Relaxed surfaces of ZrPdGa2 (Cmcm)

Miller indices refer to the conventional cell with roughly a = 4.0 Å, b = 10.0 Å, c = 6.6 Å. A slab's termination, or an adsorbate's site, needn't be the most stable one. Unless it was free, the lattice is the bulk crystal's, which may come from another functional.

A (112) slab (20 Ga, 10 Pd and 10 Zr atoms), relaxed in r2SCAN:
40
Lattice="5.4082 0 0 -2.0812 10.051 0 0 0 25.9246" pbc="T T F"
Ga 3.384 0.878 7.533
Ga -0.331 6.262 7.748
Pd 0.022 8.779 7.89
Ga 0.432 0.573 8.013
Zr 4.672 3.437 8.019
Ga 1.98 5.059 7.961
Zr 2.606 7.893 8.347
Pd 1.901 2.627 8.549
Pd 3.504 5.601 10.034
Ga -0.298 7.581 10.048
Zr 2.972 0.204 10.333
Ga 0.304 1.84 10.404
Ga 3.459 3.033 10.485
Zr 0.726 4.739 10.703
Pd -1.858 9.402 10.962
Ga 1.987 7.323 11.071
Pd 1.821 2.565 12.42
Ga 3.439 4.649 12.44
Zr -0.735 7.224 12.837
Ga -0.327 10.045 12.902
Ga 1.991 8.951 13.022
Zr 4.479 1.721 13.088
Ga 0.305 4.296 13.484
Pd 1.923 6.38 13.505
Ga 1.758 1.622 14.854
Pd -1.887 9.594 14.962
Zr 3.019 4.206 15.222
Ga 0.286 5.912 15.44
Ga 3.441 7.105 15.52
Zr 0.773 8.741 15.591
Ga 4.042 1.364 15.876
Pd 0.24 3.344 15.891
Pd 1.844 6.318 17.375
Zr 1.139 1.053 17.578
Zr -0.927 5.508 17.906
Ga 3.313 8.372 17.911
Pd 3.722 0.166 18.034
Ga 1.765 3.886 17.963
Ga 4.076 2.683 18.176
Ga 0.361 8.067 18.392
